Relaxed structures from a DFT study of CH2CHCH adsorbed on Si-terminated hexagonal MoSi2(10-11)

They can include metastable forms and reference structures, such as a clean host or a free molecule. Learned potentials proposed many of the starting structures, and made any amorphous part.

A slab (C3H4Mo18Si42), relaxed in rev-vdW-DF2 with the first 27 atoms held:
67
Lattice="10.3614 0 0 -1.1248 10.3002 0 0 0 22.5" pbc="T T F"
Si 4.466 0.665 6
Si 9.451 2.389 6.018
Si 7.545 4.098 6
Si 2.169 5.822 6.018
Si 0.262 7.532 6
Si 5.248 9.255 6.018
Si 1.502 1.751 6.596
Si 4.58 5.184 6.596
Si 7.659 8.617 6.596
Si 7.383 1.099 7.139
Mo 5.476 2.832 7.148
Si 0.1 4.532 7.139
Mo 8.555 6.265 7.148
Si 3.179 7.965 7.139
Mo 1.273 9.699 7.148
Mo 9.818 0.487 7.717
Mo 2.536 3.92 7.717
Mo 5.614 7.354 7.717
Si 3.408 1.566 8.296
Mo 8.417 3.292 8.287
Si 6.487 4.999 8.296
Mo 1.134 6.726 8.287
Si -0.796 8.433 8.296
Mo 4.213 10.159 8.287
Si 0.491 2.657 8.839
Si 3.57 6.09 8.839
Si 6.649 9.524 8.839
Si 1.384 0.369 9.369
Si 6.367 2.103 9.424
Si 4.473 3.805 9.354
Si 9.429 5.545 9.423
Si 7.544 7.231 9.395
Si 2.156 8.97 9.423
Si 1.476 4.91 10.036
Si 8.764 1.483 10.107
Si 4.562 8.35 10.085
Mo 2.333 2.556 10.483
Mo 5.446 5.981 10.504
Mo 8.494 9.417 10.472
Si 4.264 0.825 10.563
Si 0.056 7.697 10.596
Si 7.344 4.237 10.655
Mo 9.824 3.635 11.083
Mo 2.498 7.063 11.143
Mo 6.701 0.206 11.204
Mo 5.207 3.035 11.569
Mo 1.047 9.923 11.604
Mo 8.385 6.474 11.656
Si 0.303 1.292 11.849
Si 3.311 4.699 11.798
Si 6.463 8.137 11.812
Si 0.443 5.804 12.201
Si 3.439 9.301 12.244
Si 7.594 2.428 12.371
Si 3.213 1.706 12.823
Si 1.466 3.44 12.836
Si 4.451 6.946 12.813
Si 9.397 8.632 12.82
Si 7.645 10.293 12.805
Si 5.728 4.996 12.958
C 7.323 5.498 13.808
C 8.123 3.096 14.126
C 8.255 4.579 14.214
H 7.449 6.524 14.179
H 9.043 2.603 14.464
H 9.154 4.951 14.724
H 7.29 2.772 14.782

A slab (C3H4Mo18Si42), relaxed in rev-vdW-DF2 with the first 27 atoms held:
67
Lattice="10.3614 0 0 -1.1248 10.3002 0 0 0 22.5" pbc="T T F"
Si 4.466 0.665 6
Si 9.451 2.389 6.018
Si 7.545 4.098 6
Si 2.169 5.822 6.018
Si 0.262 7.532 6
Si 5.248 9.255 6.018
Si 1.502 1.751 6.596
Si 4.58 5.184 6.596
Si 7.659 8.617 6.596
Si 7.383 1.099 7.139
Mo 5.476 2.832 7.148
Si 0.1 4.532 7.139
Mo 8.555 6.265 7.148
Si 3.179 7.965 7.139
Mo 1.273 9.699 7.148
Mo 9.818 0.487 7.717
Mo 2.536 3.92 7.717
Mo 5.614 7.354 7.717
Si 3.408 1.566 8.296
Mo 8.417 3.292 8.287
Si 6.487 4.999 8.296
Mo 1.134 6.726 8.287
Si -0.796 8.433 8.296
Mo 4.213 10.159 8.287
Si 0.491 2.657 8.839
Si 3.57 6.09 8.839
Si 6.649 9.524 8.839
Si 1.387 0.38 9.383
Si 6.357 2.091 9.407
Si 4.469 3.804 9.379
Si 9.456 5.537 9.413
Si 7.543 7.224 9.365
Si 2.145 8.982 9.426
Si 8.748 1.47 10.036
Si 4.556 8.338 10.064
Si 1.49 4.923 10.159
Mo 2.364 2.57 10.495
Si 7.394 4.231 10.489
Mo 8.504 9.413 10.477
Si 4.285 0.818 10.559
Mo 5.383 5.957 10.568
Si 0.064 7.674 10.608
Mo 6.702 0.191 11.137
Mo 2.484 7.112 11.114
Mo 9.811 3.598 11.193
Mo 5.315 3.002 11.597
Mo 8.34 6.482 11.587
Mo 1.056 9.947 11.623
Si 0.145 1.131 11.789
Si 3.429 4.626 11.891
Si 6.48 8.129 11.857
Si 7.723 2.34 12.229
Si 0.27 5.757 12.326
Si 3.463 9.312 12.258
Si 6.621 4.931 12.687
Si 4.505 7.108 12.741
Si 3.354 1.719 12.814
Si 9.349 8.595 12.822
Si 1.285 2.926 12.871
Si 7.534 10.251 12.891
C 1.774 6.337 13.213
C 2.825 5.324 13.645
H 1.599 7.156 13.929
C 4.019 6.069 14.262
H 2.463 4.556 14.36
H 4.798 5.389 14.64
H 3.693 6.719 15.092

A slab (C3H4Mo18Si42), relaxed in rev-vdW-DF2 with the first 27 atoms held:
67
Lattice="10.3614 0 0 -1.1248 10.3002 0 0 0 22.5" pbc="T T F"
Si 4.466 0.665 6
Si 9.451 2.389 6.018
Si 7.545 4.098 6
Si 2.169 5.822 6.018
Si 0.262 7.532 6
Si 5.248 9.255 6.018
Si 1.502 1.751 6.596
Si 4.58 5.184 6.596
Si 7.659 8.617 6.596
Si 7.383 1.099 7.139
Mo 5.476 2.832 7.148
Si 0.1 4.532 7.139
Mo 8.555 6.265 7.148
Si 3.179 7.965 7.139
Mo 1.273 9.699 7.148
Mo 9.818 0.487 7.717
Mo 2.536 3.92 7.717
Mo 5.614 7.354 7.717
Si 3.408 1.566 8.296
Mo 8.417 3.292 8.287
Si 6.487 4.999 8.296
Mo 1.134 6.726 8.287
Si -0.796 8.433 8.296
Mo 4.213 10.159 8.287
Si 0.491 2.657 8.839
Si 3.57 6.09 8.839
Si 6.649 9.524 8.839
Si 1.384 0.375 9.367
Si 6.349 2.09 9.419
Si 4.464 3.8 9.39
Si 9.453 5.543 9.425
Si 7.543 7.235 9.372
Si 2.156 8.985 9.43
Si 8.765 1.477 10.073
Si 1.486 4.91 10.077
Si 4.559 8.35 10.073
Mo 2.345 2.551 10.474
Si 7.377 4.24 10.52
Mo 5.41 5.975 10.537
Mo 8.491 9.422 10.48
Si 0.064 7.713 10.57
Si 4.278 0.782 10.658
Mo 6.725 0.207 11.138
Mo 9.794 3.632 11.189
Mo 2.479 7.067 11.162
Mo 5.267 3.027 11.63
Mo 8.351 6.48 11.607
Mo 1.032 9.926 11.584
Si 0.298 1.273 11.807
Si 3.362 4.678 11.831
Si 6.475 8.162 11.799
Si 7.692 2.376 12.226
Si 0.393 5.875 12.228
Si 3.354 9.227 12.444
Si 6.558 4.981 12.719
Si 4.484 6.93 12.703
Si 8.786 0.003 12.839
Si 3.16 1.718 12.811
Si 1.476 3.441 12.832
Si 9.402 8.589 12.83
C 3.793 9.399 14.274
C 4.583 7.005 14.604
H 4.723 0.075 14.735
H 3.896 6.255 15.037
H 5.595 6.736 14.957
C 4.23 8.397 15.059
H 4.366 8.582 16.132

A slab (C3H4Mo18Si42), relaxed in rev-vdW-DF2 with the first 27 atoms held:
67
Lattice="10.3614 0 0 -1.1248 10.3002 0 0 0 22.5" pbc="T T F"
Si 4.466 0.665 6
Si 9.451 2.389 6.018
Si 7.545 4.098 6
Si 2.169 5.822 6.018
Si 0.262 7.532 6
Si 5.248 9.255 6.018
Si 1.502 1.751 6.596
Si 4.58 5.184 6.596
Si 7.659 8.617 6.596
Si 7.383 1.099 7.139
Mo 5.476 2.832 7.148
Si 0.1 4.532 7.139
Mo 8.555 6.265 7.148
Si 3.179 7.965 7.139
Mo 1.273 9.699 7.148
Mo 9.818 0.487 7.717
Mo 2.536 3.92 7.717
Mo 5.614 7.354 7.717
Si 3.408 1.566 8.296
Mo 8.417 3.292 8.287
Si 6.487 4.999 8.296
Mo 1.134 6.726 8.287
Si -0.796 8.433 8.296
Mo 4.213 10.159 8.287
Si 0.491 2.657 8.839
Si 3.57 6.09 8.839
Si 6.649 9.524 8.839
Si 1.382 0.371 9.378
Si 6.369 2.114 9.418
Si 4.472 3.807 9.373
Si 9.445 5.532 9.424
Si 7.555 7.223 9.36
Si 2.139 8.97 9.418
Si 4.528 8.344 10.047
Si 8.768 1.466 10.071
Si 1.476 4.908 10.06
Mo 2.338 2.559 10.482
Mo 5.439 6.001 10.503
Mo 8.495 9.397 10.544
Si 4.264 0.83 10.582
Si 7.347 4.283 10.603
Si 0.045 7.691 10.623
Mo 9.781 3.604 11.148
Mo 2.487 7.051 11.135
Mo 6.692 0.21 11.16
Mo 5.244 3.051 11.618
Mo 8.325 6.495 11.646
Mo 1.062 9.923 11.619
Si 6.411 8.171 11.699
Si 0.336 1.298 11.829
Si 3.324 4.694 11.837
Si 7.661 2.405 12.213
Si 0.384 5.789 12.203
Si 3.457 9.254 12.238
Si 8.705 0.099 12.816
Si 3.207 1.733 12.834
Si 4.447 6.925 12.827
Si 1.466 3.452 12.859
Si -0.876 8.804 12.928
Si 5.927 5.043 12.953
C 7.553 5.678 13.667
H 8.279 4.943 14.033
C 7.727 7.047 13.975
H 6.819 7.652 14.098
C 8.953 7.729 14.488
H -0.574 7.033 14.677
H 8.774 8.373 15.361

A slab (C3H4Mo18Si42), relaxed in rev-vdW-DF2 with the first 27 atoms held:
67
Lattice="10.3614 0 0 -1.1248 10.3002 0 0 0 22.5" pbc="T T F"
Si 4.466 0.665 6
Si 9.451 2.389 6.018
Si 7.545 4.098 6
Si 2.169 5.822 6.018
Si 0.262 7.532 6
Si 5.248 9.255 6.018
Si 1.502 1.751 6.596
Si 4.58 5.184 6.596
Si 7.659 8.617 6.596
Si 7.383 1.099 7.139
Mo 5.476 2.832 7.148
Si 0.1 4.532 7.139
Mo 8.555 6.265 7.148
Si 3.179 7.965 7.139
Mo 1.273 9.699 7.148
Mo 9.818 0.487 7.717
Mo 2.536 3.92 7.717
Mo 5.614 7.354 7.717
Si 3.408 1.566 8.296
Mo 8.417 3.292 8.287
Si 6.487 4.999 8.296
Mo 1.134 6.726 8.287
Si -0.796 8.433 8.296
Mo 4.213 10.159 8.287
Si 0.491 2.657 8.839
Si 3.57 6.09 8.839
Si 6.649 9.524 8.839
Si 1.389 0.368 9.377
Si 6.373 2.099 9.432
Si 4.47 3.796 9.382
Si 9.438 5.574 9.4
Si 7.539 7.248 9.374
Si 2.155 8.95 9.42
Si 1.487 4.913 10.056
Si 4.559 8.325 10.055
Si 8.759 1.499 10.164
Si 4.294 0.805 10.5
Mo 5.427 5.975 10.472
Mo 8.493 9.464 10.517
Mo 2.309 2.535 10.585
Si 7.333 4.243 10.613
Si 0.067 7.712 10.59
Mo 9.759 3.718 11.033
Mo 6.69 0.135 11.151
Mo 2.509 7.046 11.164
Mo 5.277 3.038 11.618
Mo 8.332 6.495 11.589
Mo 1.087 9.876 11.587
Si 6.41 8.078 11.831
Si 0.369 1.309 11.854
Si 3.397 4.678 11.855
Si 0.359 5.846 12.212
Si 3.491 9.228 12.212
Si 7.688 2.321 12.333
Si 3.568 1.483 12.728
Si 1.322 3.683 12.744
Si 6.315 5.144 12.826
Si 4.541 6.824 12.843
Si 9.298 8.593 12.846
Si 7.359 10.119 12.93
C 8.78 1.54 13.757
C -0.059 1.6 13.759
H 0.314 0.696 14.277
C 0.699 2.815 14.324
H 8.292 1.636 14.744
H 0.031 3.528 14.834
H 1.492 2.515 15.026
